Relaxed point defects in Ba2BeAl2Si3O12 (R3)

Each is one defect in a periodic cell, named by the atoms that it adds and removes. Nearby atoms may have rearranged, and its site needn't be the most stable one. Unless it was free, the lattice is the bulk crystal's, which may come from another functional.

F in place of one O atom (Al8Ba8Be4FO47Si12, charge +1), loosely relaxed in r2SCAN:
80
Lattice="-10.1543 0 0 -5.0771 -8.7939 0 -5.0771 -2.9313 12.8859" pbc="T T T"
F -5.743 -4.643 0.042
Be -7.635 -7.367 0.468
Be -12.669 -7.347 0.472
Be -10.15 -2.938 0.486
Be -4.954 -2.606 0.575
O -12.689 -7.304 2.037
O -7.594 -7.32 2.04
O -5.108 -2.931 2.028
Ba -15.229 -8.814 2.083
Ba -10.168 -8.653 2.143
Ba -12.67 -4.4 2.1
O -10.18 -2.928 2.066
Ba -7.696 -4.39 2.15
Al -12.713 -7.312 3.779
Al -7.594 -7.313 3.783
Al -10.184 -2.907 3.812
Al -5.089 -2.907 3.773
O -12.073 -8.864 4.228
O -14.375 -7.081 4.21
O -9.263 -7.067 4.214
O -11.666 -5.998 4.223
O -6.6 -5.962 4.228
O -4.441 -4.456 4.217
O -6.751 -2.69 4.221
O -9.142 -1.587 4.24
O -4.062 -1.567 4.174
O -6.979 -8.86 4.272
O -9.535 -4.456 4.254
O -11.841 -2.69 4.274
Si -10.159 -5.848 4.794
Si -5.083 -5.834 4.775
Si -7.626 -1.451 4.79
Si -2.572 -1.442 4.802
O -7.748 -10.252 6.419
O -10.164 -5.872 6.404
O -5.081 -5.844 6.39
O -7.607 -1.461 6.404
Si -17.79 -10.265 8.008
Si -12.686 -10.269 7.994
Si -15.22 -5.871 7.978
Si -10.139 -5.879 7.994
O -14.19 -10.14 8.594
O -16.898 -9.027 8.563
O -11.82 -9.033 8.6
O -14.592 -7.254 8.561
O -9.486 -7.251 8.572
O -11.637 -5.754 8.615
O -6.556 -5.721 8.612
O -14.327 -4.656 8.586
O -9.279 -4.637 8.59
O -12.05 -2.843 8.574
O -6.969 -2.847 8.588
O -9.102 -10.124 8.711
Al -15.234 -8.812 8.932
Al -12.66 -4.409 8.95
Al -10.16 -8.785 8.968
Al -7.615 -4.403 8.956
O -15.239 -8.787 10.714
Ba -12.774 -7.328 10.659
Ba -7.579 -7.337 10.694
O -12.693 -4.413 10.731
O -7.62 -4.407 10.736
Ba -5.073 -3.046 10.668
Ba -10.135 -2.912 10.709
O -10.221 -8.668 10.753
Si -10.14 -8.97 12.344
Si -15.216 -8.799 12.381
Si -12.68 -4.401 12.393
Si -7.607 -4.396 12.393
O -11.111 -10.161 12.761
O -16.184 -10.031 12.807
O -13.656 -9.028 12.783
O -8.609 -9.032 12.785
O -15.794 -7.345 12.812
O -13.626 -5.64 12.843
O -8.585 -5.635 12.824
O -11.107 -4.612 12.772
O -6.058 -4.629 12.806
O -8.235 -2.971 12.84
O -13.258 -2.949 12.815

F in place of one O atom (Al8Ba8Be4FO47Si12, charge -1), loosely relaxed in r2SCAN:
80
Lattice="-10.1543 0 0 -5.0771 -8.7939 0 -5.0771 -2.9313 12.8859" pbc="T T T"
O -13.358 -8.771 -0.001
O -11.216 -6.994 0.022
O -3.181 -0.049 0.012
O -6.043 -1.414 0.134
O -3.335 -2.659 0.165
Be -4.989 -2.726 0.319
Be -7.637 -7.395 0.487
Be -12.808 -7.287 0.518
Be -10.095 -2.922 0.456
O -5.179 -3.205 1.835
Ba -7.601 -4.459 1.989
Ba -12.692 -4.448 2.028
O -10.109 -3.032 2.029
Ba -15.229 -8.798 2.106
Ba -10.194 -8.635 2.118
O -12.805 -7.31 2.12
O -7.681 -7.286 2.087
Al -5.086 -3.001 3.564
Al -7.597 -7.339 3.827
Al -10.115 -2.978 3.762
Al -12.712 -7.33 3.859
O -3.996 -1.686 3.935
O -6.706 -2.688 4.099
O -6.981 -8.915 4.235
O -11.609 -6.039 4.236
O -4.433 -4.49 4.196
O -11.771 -2.743 4.233
O -9.108 -1.633 4.219
O -12.054 -8.877 4.304
O -6.562 -6.03 4.293
O -9.476 -4.508 4.286
O -14.327 -7.106 4.436
O -9.233 -7.135 4.37
Si -2.568 -1.524 4.702
Si -7.589 -1.509 4.768
Si -10.122 -5.875 4.858
Si -5.062 -5.827 4.864
O -2.774 -1.542 6.31
O -7.577 -1.642 6.382
O -10.176 -5.836 6.471
O -5.076 -5.682 6.479
Si -17.852 -10.28 7.912
Si -12.738 -10.308 7.978
Si -15.239 -5.872 8.071
Si -10.18 -5.887 8.068
O -16.949 -9.032 8.412
O -14.262 -10.153 8.512
O -11.887 -9.036 8.511
O -14.626 -7.291 8.548
O -12.105 -2.846 8.501
O -9.167 -10.143 8.595
O -9.599 -7.294 8.623
O -11.691 -5.717 8.628
O -6.596 -5.761 8.652
O -9.272 -4.691 8.691
O -7.037 -2.851 8.67
O -14.361 -4.698 8.779
Al -15.312 -8.833 8.919
Al -10.243 -8.855 9.004
Al -12.685 -4.374 9.036
Al -7.605 -4.431 9.06
O -15.357 -8.917 10.687
O -10.307 -8.92 10.767
Ba -12.65 -7.307 10.758
Ba -7.866 -7.339 10.834
O -7.587 -4.417 10.831
O -12.572 -4.268 10.807
Ba -10.093 -2.968 10.77
Ba -5.043 -2.9 10.799
F -10.295 -6.16 11.581
Si -15.284 -8.786 12.34
Si -10.407 -8.861 12.545
Si -7.527 -4.37 12.49
Si -12.648 -4.303 12.472
O -15.769 -7.274 12.685
O -11.158 -10.333 12.828
O -13.739 -9.084 12.762
O -8.741 -9.035 12.835
O -13.562 -5.602 12.826
O -16.118 -4.541 12.878

F in place of one O atom (Al8Ba8Be4FO47Si12, atomic moments summing to 0.5 μB), loosely relaxed in r2SCAN:
80
Lattice="-10.1543 0 0 -5.0771 -8.7939 0 -5.0771 -2.9313 12.8859" pbc="T T T"
O -11.169 -6.981 0.035
O -6.013 -1.46 0.1
O -3.377 -2.615 0.174
Be -5.002 -2.759 0.391
Be -7.658 -7.351 0.491
Be -12.746 -7.286 0.53
Be -10.099 -2.889 0.464
O -5.213 -3.328 1.843
Ba -7.676 -4.451 2.035
O -10.103 -2.986 2.041
Ba -15.208 -8.802 2.137
Ba -10.185 -8.653 2.128
O -12.787 -7.283 2.118
O -7.733 -7.239 2.073
Ba -12.664 -4.414 2.077
Al -5.102 -3.043 3.571
Al -7.616 -7.332 3.814
Al -10.121 -2.964 3.784
Al -12.712 -7.32 3.866
O -3.998 -1.723 3.883
O -6.716 -2.686 4.091
O -7.011 -8.923 4.183
O -4.422 -4.507 4.217
O -9.111 -1.624 4.238
O -12.055 -8.876 4.286
O -11.625 -6.028 4.273
O -6.567 -6.034 4.279
O -9.482 -4.513 4.258
O -11.774 -2.746 4.254
O -14.34 -7.128 4.42
O -9.251 -7.14 4.362
Si -2.589 -1.526 4.682
Si -7.587 -1.502 4.772
Si -10.124 -5.873 4.862
Si -5.068 -5.845 4.859
O -2.815 -1.507 6.29
O -7.565 -1.629 6.387
O -10.127 -5.827 6.476
O -5.089 -5.703 6.474
Si -17.863 -10.275 7.889
Si -12.736 -10.298 7.98
Si -15.243 -5.865 8.062
Si -10.173 -5.891 8.068
O -16.967 -9.024 8.406
O -14.258 -10.137 8.526
O -11.885 -9.026 8.523
O -12.093 -2.838 8.46
O -9.168 -10.159 8.605
O -14.637 -7.285 8.553
O -11.694 -5.732 8.605
O -9.595 -7.29 8.66
O -6.59 -5.735 8.67
O -9.293 -4.691 8.726
O -7.041 -2.837 8.687
O -14.342 -4.709 8.776
Al -15.329 -8.83 8.899
Al -10.234 -8.861 8.988
Al -12.661 -4.364 9
Al -7.623 -4.415 9.059
O -15.379 -8.868 10.682
Ba -12.748 -7.296 10.65
O -10.313 -8.959 10.767
Ba -7.788 -7.311 10.794
O -7.599 -4.427 10.835
O -12.534 -4.279 10.779
Ba -5.048 -2.987 10.77
Ba -10.085 -2.9 10.766
F -10.407 -6.568 11.904
Si -15.265 -8.757 12.34
Si -10.277 -8.944 12.441
Si -12.622 -4.304 12.447
Si -7.549 -4.343 12.496
O -13.697 -9.026 12.71
O -15.76 -7.252 12.701
O -8.686 -8.989 12.821
O -13.572 -5.578 12.801
O -18.379 -11.681 12.857
O -13.318 -11.719 12.863
O -11.136 -10.256 12.883
O -16.138 -4.522 12.884
